Relaxed structures: In0.875Ga0.125As/In0.25Al0.75As0.6875Sb0.3125 on GaSb(001)

Each layer is strained to the substrate's lattice, and an alloy is one quasirandom cell.

A superlattice of the two layers (Al19As42Ga3In26Sb6), relaxed in r2SCAN:
96
Lattice="8.6394 0 0 0 8.6394 0 0 0 34.9811" pbc="T T T"
In 8.603 0 0.634
In 8.632 4.329 0.6
In 4.345 0.013 0.652
Ga 4.325 4.318 0.653
As 2.15 0.013 2.129
As 2.245 4.313 2.055
As 6.391 4.32 2.059
As 6.48 0.007 2.179
In 6.465 2.192 3.646
In 2.171 6.467 3.611
In 6.462 6.454 3.632
In 2.168 2.179 3.657
As 0 6.468 5.132
As 4.332 2.163 5.197
As 8.621 2.171 5.18
As 4.312 6.478 5.154
In 4.337 4.342 6.697
In 8.614 4.342 6.692
In 4.338 8.618 6.698
In 8.611 8.616 6.696
As 2.164 0 8.191
As 2.155 4.319 8.168
As 6.476 4.415 8.262
As 6.463 8.536 8.286
In 2.176 2.176 9.695
In 6.461 2.17 9.706
In 2.171 6.463 9.69
Ga 6.457 6.458 9.702
As 8.54 6.477 11.087
As 0.004 2.155 11.183
As 4.406 6.389 11.163
As 4.314 2.248 11.253
Ga 4.337 4.337 12.618
In 8.62 4.343 12.65
In 4.322 8.615 12.654
In 8.631 8.61 12.655
As 2.275 4.345 14.044
As 6.359 4.324 14.068
As 2.158 8.616 14.184
As 6.476 8.633 14.162
In 2.2 2.206 15.635
In 6.441 2.179 15.619
In 6.434 6.459 15.636
In 2.206 6.433 15.683
As 8.619 2.269 17.114
As 8.613 6.367 17.133
As 4.342 2.148 17.232
As 4.348 6.487 17.259
In 8.619 0.003 18.54
Al 4.424 4.309 18.512
Al 8.525 4.313 18.517
Al 4.342 0.005 18.569
As 2.264 0.004 19.942
Sb 2.165 4.312 19.924
As 6.376 -0.001 20.012
As 6.463 4.314 19.961
Al 2.202 2.048 21.34
Al 6.435 2.156 21.317
Al 6.436 6.478 21.318
Al 2.194 6.587 21.32
As 0.007 2.117 22.541
As 0.017 6.513 22.55
As 4.309 2.129 22.723
As 4.29 6.501 22.698
In 0.126 4.304 24.032
Al 4.214 4.324 23.993
In 0.019 0.004 24.129
Al 4.306 8.623 24.093
Sb 6.379 4.387 25.493
As 6.359 8.573 25.479
As 2.292 0.016 25.589
As 2.308 4.297 25.576
Al 2.236 6.475 26.887
Al 6.424 6.607 26.937
In 6.345 2.054 27.039
Al 2.323 2.157 26.98
Sb 0.008 6.448 28.375
Sb 0.099 2.2 28.461
Sb 4.322 6.521 28.542
As 4.222 2.119 28.616
Al 4.4 4.23 29.944
Al 8.528 4.34 29.985
Al 4.289 0.086 30.088
In 0.037 8.623 30.144
Sb 2.158 4.33 31.403
As 6.453 4.305 31.387
As 6.355 0.02 31.509
As 2.292 0.012 31.587
Al 6.448 2.188 32.795
Al 6.422 6.46 32.771
Al 2.184 2.118 32.895
Al 2.208 6.542 32.891
As 8.608 6.501 34.045
As 8.612 2.149 34.072
As 4.34 2.267 34.19
As 4.343 6.385 34.205
